Relaxed crystal structures

Na3VCl6 (P21/c), relaxed in r2SCAN:
{"group": "P2_1/n", "cell": {"a": 6.614, "b": 7.017, "c": 9.695, "beta": 90.67}, "sites": [["V", "2a", 0, 0, 0], ["Na", "2d", 0, 0, 0.5], ["Na", "4e", 0.5321, 0.9149, 0.2439], ["Cl", "4e", 0.1322, 0.046, 0.229], ["Cl", "4e", 0.7037, 0.1751, 0.0609], ["Cl", "4e", 0.1612, 0.2889, 0.9289]]}

VClF2 (P42/mnm), relaxed in r2SCAN:
{"group": "P4_2/mnm", "cell": {"a": 4.838, "c": 10.182}, "sites": [["V", "4e", 0, 0, 0.3263], ["Cl", "4f", 0.27, 0.27, 0], ["F", "8j", 0.2776, 0.2776, 0.3004]]}

V2OCl2 (I4/mmm), relaxed in r2SCAN:
{"group": "I4/mmm", "cell": {"a": 4.037, "c": 11.332}, "sites": [["V", "4c", 0, 0.5, 0], ["O", "2a", 0, 0, 0], ["Cl", "4e", 0, 0, 0.3595]]}

VCl2F (Fddd), relaxed in r2SCAN:
{"group": "Fddd", "origin": 2, "cell": {"a": 7.311, "b": 10.126, "c": 18.961}, "sites": [["V", "16g", 0.125, 0.125, 0.2077], ["F", "16e", 0.2882, 0.125, 0.125], ["Cl", "32h", 0.1312, 0.8858, 0.2145]]}

V2Cl5F (Fdd2), relaxed in r2SCAN:
{"group": "Fdd2", "cell": {"a": 10.303, "b": 19.806, "c": 7.169}, "sites": [["V", "16b", 0.0025, 0.0842, 0], ["F", "8a", 0, 0, 0.145], ["Cl", "8a", 0, 0, 0.7578], ["Cl", "16b", 0.017, 0.1565, 0.254], ["Cl", "16b", 0.9877, 0.1646, 0.7635]]}

VClF2 (I41/amd), relaxed in r2SCAN:
{"group": "I4_1/amd", "origin": 2, "cell": {"a": 8.16, "c": 9.384}, "sites": [["V", "8c", 0, 0, 0], ["Cl", "8e", 0, 0.25, 0.1358], ["F", "16g", 0.1644, 0.4144, 0.875]]}

VClF2 (Pnma), relaxed in r2SCAN:
{"group": "Pnma", "cell": {"a": 5.402, "b": 9.451, "c": 5.361}, "sites": [["V", "4a", 0, 0, 0], ["Cl", "4c", 0.0157, 0.25, 0.0494], ["F", "8d", 0.2839, 0.9846, 0.2144]]}
